Relaxed crystal structures

Zn2(TeO3)Br2 (Pccn), relaxed in r2SCAN+rVV10:
{"group": "Pccn", "cell": {"a": 10.486, "b": 15.972, "c": 7.647}, "sites": [["Zn", "8e", 0.0089, 0.1078, 0.1591], ["Zn", "8e", 0.2361, 0.0237, 0.3998], ["Te", "8e", 0.0286, 0.0945, 0.7105], ["Br", "8e", 0.0877, 0.2122, 0.3471], ["Br", "8e", 0.2078, 0.6287, 0.4423], ["O", "8e", 0.0576, 0.0108, 0.3064], ["O", "8e", 0.0894, 0.0779, 0.94], ["O", "8e", 0.1894, 0.0535, 0.6447]]}

Zn2(TeO3)Cl2 (Pccn), relaxed in r2SCAN+rVV10:
{"group": "Pccn", "cell": {"a": 10.393, "b": 15.366, "c": 7.579}, "sites": [["Zn", "8e", 0.0057, 0.1112, 0.1603], ["Zn", "8e", 0.2384, 0.0261, 0.3972], ["Te", "8e", 0.0266, 0.0993, 0.7051], ["Cl", "8e", 0.0874, 0.2124, 0.337], ["Cl", "8e", 0.2046, 0.6239, 0.4234], ["O", "8e", 0.0576, 0.0109, 0.3089], ["O", "8e", 0.085, 0.0825, 0.9375], ["O", "8e", 0.1903, 0.058, 0.6422]]}

Zn2(TeO3)Cl2 (P21/m), relaxed in r2SCAN+rVV10:
{"group": "P2_1/m", "cell": {"a": 5.073, "b": 6.362, "c": 8.655, "beta": 105.57}, "sites": [["Zn", "2a", 0, 0, 0], ["Zn", "2e", 0.2238, 0.25, 0.7453], ["Te", "2e", 0.5856, 0.25, 0.244], ["Cl", "2e", 0.7515, 0.25, 0.7856], ["Cl", "2e", 0.1654, 0.25, 0.4811], ["O", "2e", 0.2356, 0.25, 0.0897], ["O", "4f", 0.7407, 0.0286, 0.1535]]}

Zn2PoO3Br2 (Pccn), relaxed in r2SCAN+rVV10:
{"group": "Pccn", "cell": {"a": 10.706, "b": 15.824, "c": 7.455}, "sites": [["Zn", "8e", 0.0071, 0.1026, 0.1407], ["Zn", "8e", 0.2481, 0.0291, 0.3818], ["Po", "8e", 0.0258, 0.0936, 0.6546], ["Br", "8e", 0.0784, 0.2247, 0.3082], ["Br", "8e", 0.2167, 0.6276, 0.4147], ["O", "8e", 0.0517, 0.0281, 0.3434], ["O", "8e", 0.0711, 0.0701, 0.9137], ["O", "8e", 0.2061, 0.062, 0.6289]]}

Zn2PoO3Cl2 (P21/m), relaxed in r2SCAN+rVV10:
{"group": "P2_1/m", "cell": {"a": 5.147, "b": 6.534, "c": 8.355, "beta": 105.12}, "sites": [["Zn", "2a", 0, 0, 0], ["Zn", "2e", 0.2719, 0.25, 0.7719], ["Po", "2e", 0.5854, 0.25, 0.2598], ["Cl", "2e", 0.7492, 0.25, 0.7753], ["Cl", "2e", 0.1647, 0.25, 0.4848], ["O", "2e", 0.223, 0.25, 0.0878], ["O", "4f", 0.7422, 0.0265, 0.152]]}

Zn2PoO3F2 (P-1), relaxed in r2SCAN+rVV10:
{"group": "P-1", "cell": {"a": 5.169, "b": 7.988, "c": 7.01, "alpha": 55.99, "beta": 85.64, "gamma": 109.33}, "sites": [["Zn", "2i", 0.1914, 0.382, -0.0106], ["Zn", "2i", 0.4148, 0.8259, -0.0149], ["Po", "2i", 0.8307, 0.774, 0.3976], ["O", "2i", 0.2373, 0.8664, 0.2222], ["O", "2i", 0.8468, 0.0837, 0.2123], ["O", "2i", 0.6212, 0.6652, 0.2237], ["F", "2i", 0.4628, 0.2965, 0.1927], ["F", "2i", 0.0662, 0.4859, 0.1873]]}

Zn2PoO3Cl2 (Pnma), relaxed in r2SCAN+rVV10:
{"group": "Pnma", "cell": {"a": 16.546, "b": 6.539, "c": 5.164}, "sites": [["Zn", "4a", 0, 0, 0], ["Zn", "4c", 0.8855, 0.25, 0.3755], ["Po", "4c", 0.1276, 0.25, 0.4838], ["Cl", "4c", 0.8964, 0.25, 0.8515], ["Cl", "4c", 0.7476, 0.25, 0.4583], ["O", "4c", 0.0479, 0.25, 0.1895], ["O", "8d", 0.0755, 0.0224, 0.683]]}

Zn2PoO3Cl2 (Pna21), relaxed in r2SCAN+rVV10:
{"group": "Pna2_1", "cell": {"a": 16.541, "b": 5.149, "c": 6.546}, "sites": [["Zn", "4a", -0.0018, 0.0018, 0], ["Zn", "4a", 0.8851, 0.3739, 0.2545], ["Po", "4a", 0.1276, 0.4836, 0.2473], ["Cl", "4a", 0.8959, 0.8507, 0.2522], ["Cl", "4a", 0.7487, 0.453, 0.3166], ["O", "4a", 0.0481, 0.188, 0.2491], ["O", "4a", 0.0723, 0.6834, 0.025], ["O", "4a", 0.0786, 0.6823, 0.4803]]}

Zn2(SeO3)Cl2 (Pccn), relaxed in r2SCAN+rVV10:
{"group": "Pccn", "cell": {"a": 10.154, "b": 15.048, "c": 7.555}, "sites": [["Zn", "8e", -0.0062, 0.1168, 0.1562], ["Zn", "8e", 0.2259, 0.0273, 0.4017], ["Se", "8e", 0.0358, 0.0926, 0.7251], ["Cl", "8e", 0.0875, 0.206, 0.3479], ["Cl", "8e", 0.2166, 0.6252, 0.4357], ["O", "8e", 0.0476, 0.0073, 0.295], ["O", "8e", 0.0885, 0.083, 0.9396], ["O", "8e", 0.1873, 0.0587, 0.6517]]}
